Relaxed surfaces of AgAl4Si2Na2 (I4/mmm)

Miller indices refer to the conventional cell with roughly a = 4.2 Å, c = 20.7 Å. A slab's termination, or an adsorbate's site, needn't be the most stable one. Unless it was free, the lattice is the bulk crystal's, which may come from another functional.

A (001) slab (1 Ag, 4 Al, 2 Na and 2 Si atoms), relaxed in r2SCAN:
9
Lattice="4.0942 0 0 0 4.0942 0 0 0 23.4348" pbc="T T F"
Na 0 0 7.445
Si 2.047 2.047 8.527
Al 2.047 0 10.087
Al 0 2.047 10.087
Ag 0 0 11.717
Al 2.047 0 13.348
Al 0 2.047 13.348
Si 2.047 2.047 14.908
Na 0 0 15.99
